Relaxed structures: P-3m1 SrZn2P2(0001) on Fm-3m CaO(100)

5 cells of SrZn2P2(0001) on 6 of CaO(100), with [1-100] along [011]; the film is strained by +0.0% and −3.8% in the plane and +1.2% along its normal. The learned potential PET-MAD placed the film on the substrate, for up to three pairs of terminations. DFT then relaxed up to 6 Å on each side of the interface, with the rest of the substrate held and the rest of the film rigid, and the same atoms of each slab alone.

The interface (48 Ca, 48 O, 40 P, 20 Sr and 40 Zn atoms), relaxed in r2SCAN+rVV10:
196
Lattice="-6.7783 0 0 -3.3892 -10.1675 0 0 0 60.48" pbc="T T F"
Ca -8.472 -8.476 7.449
Ca -5.083 -8.476 7.449
Ca -8.472 -5.087 7.449
Ca -5.083 -5.087 7.449
Ca -5.083 -1.698 7.449
Ca -1.694 -1.698 7.449
O -6.779 -6.781 7.479
O -3.39 -6.781 7.479
O -6.779 -3.392 7.479
O -3.39 -3.392 7.479
O -3.39 -0.003 7.479
O -0.001 -0.003 7.479
O -8.474 -8.473 9.824
O -5.085 -8.473 9.824
Ca -6.778 -6.779 9.814
Ca -3.389 -6.779 9.814
O -5.085 -5.084 9.824
O -1.695 -5.084 9.824
Ca -6.778 -3.39 9.814
Ca -3.389 -3.39 9.814
O -5.085 -1.695 9.824
O -1.695 -1.695 9.824
Ca -6.778 -0.001 9.814
Ca -3.389 -0.001 9.814
Ca -8.473 -8.473 12.206
Ca -5.084 -8.473 12.206
O -6.778 -6.778 12.206
O -3.389 -6.778 12.206
Ca -5.084 -5.084 12.206
Ca -1.695 -5.084 12.206
O -6.778 -3.389 12.206
O -3.389 -3.389 12.206
Ca -5.084 -1.695 12.206
Ca -1.695 -1.695 12.206
O -3.389 0 12.206
O 0 0 12.206
O -8.473 -8.473 14.603
O -5.084 -8.473 14.603
Ca -6.778 -6.778 14.603
Ca -3.389 -6.778 14.603
O -5.084 -5.084 14.603
O -1.695 -5.084 14.603
Ca -6.778 -3.389 14.603
Ca -3.389 -3.389 14.603
O -5.084 -1.695 14.603
O -1.695 -1.695 14.603
Ca -3.389 0 14.603
Ca 0 0 14.603
Ca -8.473 -8.473 16.999
Ca -5.084 -8.473 16.999
O -6.778 -6.778 16.999
O -3.389 -6.778 16.999
Ca -5.084 -5.084 16.999
Ca -1.695 -5.084 16.999
O -6.778 -3.389 16.999
O -3.389 -3.389 16.999
Ca -5.084 -1.695 16.999
Ca -1.695 -1.695 16.999
O -3.389 0 16.999
O 0 0 16.999
O -8.473 -8.473 19.396
O -5.084 -8.473 19.396
Ca -6.778 -6.778 19.396
Ca -3.389 -6.778 19.396
O -5.084 -5.084 19.396
O -1.695 -5.084 19.396
Ca -6.778 -3.389 19.396
Ca -3.389 -3.389 19.396
O -5.084 -1.695 19.396
O -1.695 -1.695 19.396
Ca -3.389 0 19.396
Ca 0 0 19.396
Ca -8.466 -8.473 21.793
Ca -5.084 -8.473 21.762
O -6.811 -6.773 21.779
O -3.351 -6.777 21.807
Ca -8.468 -5.079 21.788
Ca -5.082 -5.092 21.77
O -6.776 -3.384 21.788
O -3.387 -3.394 21.788
Ca -5.079 -1.699 21.788
Ca -1.693 -1.685 21.77
O -6.74 0 21.807
O -3.422 -0.005 21.779
O -5.1 -8.472 23.99
O -5.089 -5.144 24.029
O -1.7 -1.633 24.029
Ca -3.432 -10.15 24.196
Ca -6.734 -6.769 24.172
Ca -3.432 -6.795 24.195
Ca -6.77 -3.366 24.164
Ca -3.381 -3.412 24.164
Ca -3.345 -0.007 24.172
O -8.452 -8.472 24.262
O -1.675 -5.007 24.265
O -5.064 -1.77 24.265
Zn -8.36 -8.472 26.355
Zn -1.627 -4.615 26.382
Zn -5.016 -2.163 26.382
Zn -4.971 -6.365 26.801
Zn -1.582 -0.413 26.801
P -3.845 -8.472 27.091
P -3.863 -4.326 27.086
P -7.251 -2.45 27.086
P -7.238 -6.499 27.153
P -3.849 -0.277 27.153
Sr -2.712 -6.433 29.137
Sr -6.132 -4.377 29.132
Sr -2.743 -2.4 29.132
Sr -6.101 -0.343 29.137
Sr -6.128 -8.472 29.181
P -8.403 -8.472 31.117
P -5.008 -6.433 31.105
P -1.621 -4.406 31.114
P -5.01 -2.371 31.113
P -1.618 -0.344 31.105
Zn -3.905 -8.472 31.795
Zn -7.294 -6.438 31.795
Zn -3.905 -4.405 31.795
Zn -7.294 -2.371 31.795
Zn -3.905 -0.338 31.795
Zn -8.373 -8.471 33.633
Zn -4.984 -6.438 33.633
Zn -1.595 -4.404 33.633
Zn -4.984 -2.371 33.633
Zn -1.595 -0.337 33.633
P -3.874 -8.471 34.322
P -7.263 -6.438 34.322
P -3.874 -4.404 34.322
P -7.263 -2.371 34.322
P -3.874 -0.337 34.322
Sr -6.139 -8.471 36.296
Sr -2.75 -6.438 36.296
Sr -6.139 -4.404 36.296
Sr -2.75 -2.371 36.296
Sr -6.139 -0.337 36.296
P -8.404 -8.47 38.271
P -5.015 -6.437 38.271
P -1.626 -4.403 38.271
P -5.015 -2.37 38.271
P -1.626 -0.336 38.271
Zn -3.905 -8.472 38.958
Zn -7.294 -6.438 38.958
Zn -3.905 -4.405 38.958
Zn -7.294 -2.371 38.958
Zn -3.905 -0.338 38.958
Zn -8.373 -8.471 40.795
Zn -4.984 -6.438 40.795
Zn -1.595 -4.404 40.795
Zn -4.984 -2.371 40.795
Zn -1.595 -0.337 40.795
P -3.874 -8.471 41.485
P -7.263 -6.438 41.485
P -3.874 -4.404 41.485
P -7.263 -2.371 41.485
P -3.874 -0.337 41.485
Sr -6.139 -8.471 43.458
Sr -2.75 -6.438 43.458
Sr -6.139 -4.404 43.458
Sr -2.75 -2.371 43.458
Sr -6.139 -0.337 43.458
P -8.404 -8.47 45.433
P -5.015 -6.437 45.433
P -1.626 -4.403 45.433
P -5.015 -2.37 45.433
P -1.626 -0.336 45.433
Zn -3.905 -8.472 46.12
Zn -7.294 -6.438 46.12
Zn -3.905 -4.405 46.12
Zn -7.294 -2.371 46.12
Zn -3.905 -0.338 46.12
Zn -8.373 -8.471 47.958
Zn -4.984 -6.438 47.958
Zn -1.595 -4.404 47.958
Zn -4.984 -2.371 47.958
Zn -1.595 -0.337 47.958
P -3.881 -8.472 48.639
P -7.27 -6.439 48.639
P -3.881 -4.405 48.639
P -7.27 -2.372 48.639
P -3.881 -0.338 48.639
Sr -6.167 -8.472 50.597
Sr -2.778 -6.439 50.597
Sr -6.167 -4.405 50.597
Sr -2.778 -2.372 50.597
Sr -6.167 -0.338 50.597
P -8.428 -8.473 52.687
P -5.039 -6.439 52.687
P -1.649 -4.406 52.687
P -5.039 -2.372 52.687
P -1.649 -0.339 52.687
Zn -3.935 -8.472 53.058
Zn -7.324 -6.439 53.058
Zn -3.935 -4.405 53.058
Zn -7.324 -2.372 53.058
Zn -3.935 -0.338 53.058

The strained slab of P-3m1 SrZn2P2(0001) alone (40 P, 20 Sr and 40 Zn atoms), relaxed in r2SCAN+rVV10:
100
Lattice="-6.7783 0 0 -3.3892 -10.1675 0 0 0 40.32" pbc="T T F"
Zn -8.341 -8.473 6.976
Zn -4.952 -6.439 6.976
Zn -1.563 -4.406 6.976
Zn -4.952 -2.372 6.976
Zn -1.563 -0.339 6.976
P -3.846 -8.473 7.342
P -7.235 -6.439 7.342
P -3.846 -4.405 7.342
P -7.235 -2.372 7.341
P -3.846 -0.338 7.342
Sr -6.108 -8.473 9.424
Sr -2.719 -6.439 9.423
Sr -6.108 -4.405 9.424
Sr -2.719 -2.372 9.423
Sr -6.108 -0.338 9.423
P -8.392 -8.473 11.395
P -5.003 -6.439 11.395
P -1.613 -4.406 11.395
P -5.002 -2.372 11.395
P -1.614 -0.339 11.395
Zn -3.899 -8.472 12.079
Zn -7.288 -6.439 12.079
Zn -3.899 -4.405 12.079
Zn -7.288 -2.372 12.079
Zn -3.899 -0.338 12.079
Zn -8.366 -8.472 13.917
Zn -4.977 -6.439 13.917
Zn -1.588 -4.405 13.917
Zn -4.977 -2.371 13.917
Zn -1.588 -0.338 13.917
P -3.867 -8.472 14.606
P -7.256 -6.439 14.606
P -3.867 -4.405 14.606
P -7.256 -2.372 14.606
P -3.867 -0.338 14.606
Sr -6.133 -8.472 16.58
Sr -2.743 -6.439 16.58
Sr -6.133 -4.405 16.58
Sr -2.743 -2.372 16.58
Sr -6.133 -0.338 16.58
P -8.397 -8.471 18.555
P -5.008 -6.437 18.555
P -1.619 -4.404 18.555
P -5.008 -2.37 18.555
P -1.619 -0.337 18.555
Zn -3.899 -8.472 19.241
Zn -7.288 -6.439 19.241
Zn -3.899 -4.405 19.241
Zn -7.288 -2.372 19.241
Zn -3.899 -0.338 19.241
Zn -8.366 -8.472 21.079
Zn -4.977 -6.439 21.079
Zn -1.588 -4.405 21.079
Zn -4.977 -2.371 21.079
Zn -1.588 -0.338 21.079
P -3.867 -8.472 21.769
P -7.256 -6.439 21.769
P -3.867 -4.405 21.769
P -7.256 -2.372 21.769
P -3.867 -0.338 21.769
Sr -6.133 -8.472 23.742
Sr -2.743 -6.439 23.742
Sr -6.133 -4.405 23.742
Sr -2.743 -2.372 23.742
Sr -6.133 -0.338 23.742
P -8.397 -8.471 25.717
P -5.008 -6.437 25.717
P -1.619 -4.404 25.717
P -5.008 -2.37 25.717
P -1.619 -0.337 25.717
Zn -3.899 -8.472 26.404
Zn -7.288 -6.439 26.404
Zn -3.899 -4.405 26.404
Zn -7.288 -2.372 26.404
Zn -3.899 -0.338 26.404
Zn -8.366 -8.472 28.241
Zn -4.977 -6.439 28.241
Zn -1.588 -4.405 28.241
Zn -4.977 -2.371 28.241
Zn -1.588 -0.338 28.241
P -3.874 -8.473 28.923
P -7.263 -6.439 28.923
P -3.874 -4.406 28.923
P -7.263 -2.372 28.923
P -3.874 -0.339 28.923
Sr -6.16 -8.473 30.88
Sr -2.771 -6.44 30.88
Sr -6.16 -4.406 30.88
Sr -2.771 -2.373 30.88
Sr -6.16 -0.339 30.88
P -8.421 -8.473 32.971
P -5.032 -6.44 32.971
P -1.643 -4.406 32.971
P -5.032 -2.373 32.971
P -1.643 -0.339 32.971
Zn -3.928 -8.473 33.342
Zn -7.317 -6.439 33.342
Zn -3.928 -4.406 33.342
Zn -7.317 -2.372 33.342
Zn -3.928 -0.339 33.342
